Relaxed crystal structures

KBa3Ga5Se10Cl2 (P1), relaxed in r2SCAN+rVV10:
{"group": "P1", "cell": {"a": 8.609, "b": 8.641, "c": 9.834, "alpha": 64.13, "beta": 64.86, "gamma": 90.04}, "sites": [["K", "1a", -0.0067, 0.0035, 0.004], ["Ba", "1a", 0.3652, 0.8473, 0.5471], ["Ba", "1a", 0.7396, 0.4809, 0.0023], ["Ba", "1a", 0.8492, 0.1154, 0.5413], ["Ga", "1a", 0.2293, 0.5002, 0.093], ["Ga", "1a", 0.3409, 0.4205, 0.4426], ["Ga", "1a", 0.4133, 0.8801, 0.1095], ["Ga", "1a", 0.4807, 0.3508, 0.7728], ["Ga", "1a", 0.9581, 0.6189, 0.4346], ["Se", "1a", 0.0446, 0.4062, 0.6282], ["Se", "1a", 0.1363, 0.9082, 0.2943], ["Se", "1a", 0.1982, 0.4117, 0.9063], ["Se", "1a", 0.3176, 0.2796, 0.2853], ["Se", "1a", 0.4405, 0.7763, 0.9129], ["Se", "1a", 0.4425, 0.21, 0.6226], ["Se", "1a", 0.5522, 0.6977, 0.2685], ["Se", "1a", 0.6194, 0.1605, 0.9263], ["Se", "1a", 0.6788, 0.6371, 0.6242], ["Se", "1a", 0.9377, 0.5321, 0.2396], ["Cl", "1a", 0.7333, 0.1077, 0.28], ["Cl", "1a", 0.9863, 0.8524, 0.7713]]}

CaGa2S4 (Cccm), relaxed in r2SCAN+rVV10:
{"group": "Cccm", "cell": {"a": 5.996, "b": 10.062, "c": 10.092}, "sites": [["Ca", "4a", 0, 0, 0.25], ["Ga", "8l", 0.0016, 0.2665, 0], ["S", "8k", 0.25, 0.25, 0.1713], ["S", "8l", 0.2274, 0.9203, 0]]}

ZnGa2S4 (P-42m), relaxed in r2SCAN+rVV10:
{"group": "P-42m", "cell": {"a": 5.171, "c": 5.338}, "sites": [["Zn", "1a", 0, 0, 0], ["Ga", "2f", 0.5, 0, 0.5], ["S", "4n", 0.2638, 0.2638, 0.2428]]}

SrGa2S4 (Cccm), relaxed in r2SCAN+rVV10:
{"group": "Cccm", "cell": {"a": 6.006, "b": 10.415, "c": 10.471}, "sites": [["Sr", "4a", 0, 0, 0.25], ["Ga", "8l", 0.0013, 0.2629, 0], ["S", "8k", 0.25, 0.25, 0.1653], ["S", "8l", 0.2327, 0.9149, 0]]}

CsBa3Ga5Se10Cl2 (P1), relaxed in r2SCAN+rVV10:
{"group": "P1", "cell": {"a": 8.645, "b": 8.751, "c": 9.994, "alpha": 115.68, "beta": 116.13, "gamma": 90.04}, "sites": [["Cs", "1a", 0.004, -0.0007, -0.0011], ["Ba", "1a", 0.0873, 0.8414, 0.4528], ["Ba", "1a", 0.2552, 0.4744, 0.9939], ["Ba", "1a", 0.6084, 0.1163, 0.4536], ["Ga", "1a", 0.2174, 0.4222, 0.5575], ["Ga", "1a", 0.4775, 0.8812, 0.8887], ["Ga", "1a", 0.6015, 0.6173, 0.5592], ["Ga", "1a", 0.6741, 0.5039, 0.9029], ["Ga", "1a", 0.7481, 0.3556, 0.2255], ["Se", "1a", 0.1834, 0.6973, 0.7342], ["Se", "1a", 0.3253, 0.4042, 0.3695], ["Se", "1a", 0.3969, 0.2837, 0.7143], ["Se", "1a", 0.4588, 0.1623, 0.0712], ["Se", "1a", 0.5524, 0.9009, 0.6911], ["Se", "1a", 0.6532, 0.7825, 0.0844], ["Se", "1a", 0.6929, 0.6361, 0.3711], ["Se", "1a", 0.8141, 0.5265, 0.7495], ["Se", "1a", 0.8929, 0.4208, 0.0911], ["Se", "1a", 0.9329, 0.2218, 0.3811], ["Cl", "1a", 0.2592, 0.8379, 0.2416], ["Cl", "1a", 0.9834, 0.1117, 0.7065]]}

KGaGeS4 (P21), relaxed in r2SCAN+rVV10:
{"group": "P2_1", "cell": {"a": 6.856, "b": 15.97, "c": 7.112, "beta": 111.92}, "sites": [["K", "2a", 0.007, 0, 0.1751], ["K", "2a", 0.4721, 0.7911, 0.8155], ["Ga", "2a", 0.0997, 0.6713, 0.285], ["Ga", "2a", 0.3459, 0.4811, 0.4797], ["Ge", "2a", 0.1671, 0.3171, 0.5325], ["Ge", "2a", 0.4048, 0.12, 0.7344], ["S", "2a", 0.0983, 0.3933, 0.2537], ["S", "2a", 0.105, 0.8094, 0.3726], ["S", "2a", 0.2354, 0.599, 0.5728], ["S", "2a", 0.2288, 0.1346, 0.9361], ["S", "2a", 0.2705, 0.1951, 0.447], ["S", "2a", 0.2749, 0.6603, 0.0699], ["S", "2a", 0.378, 0.9894, 0.6241], ["S", "2a", 0.4221, 0.3918, 0.7561]]}

CdZnGa4S8 (P-4), relaxed in r2SCAN+rVV10:
{"group": "P-4", "cell": {"a": 5.401, "c": 10.307}, "sites": [["Cd", "1a", 0, 0, 0], ["Zn", "1d", 0.5, 0.5, 0.5], ["Ga", "1b", 0, 0, 0.5], ["Ga", "1c", 0.5, 0.5, 0], ["Ga", "2g", 0, 0.5, 0.2542], ["S", "4h", 0.2474, 0.2408, 0.3716], ["S", "4h", 0.2628, 0.273, 0.8605]]}

ZnGaAlS4 (I-4), relaxed in r2SCAN+rVV10:
{"group": "I-4", "cell": {"a": 5.273, "c": 10.349}, "sites": [["Zn", "2a", 0, 0, 0], ["Ga", "2c", 0, 0.5, 0.25], ["Al", "2b", 0, 0, 0.5], ["S", "8g", 0.2379, 0.2494, 0.6294]]}
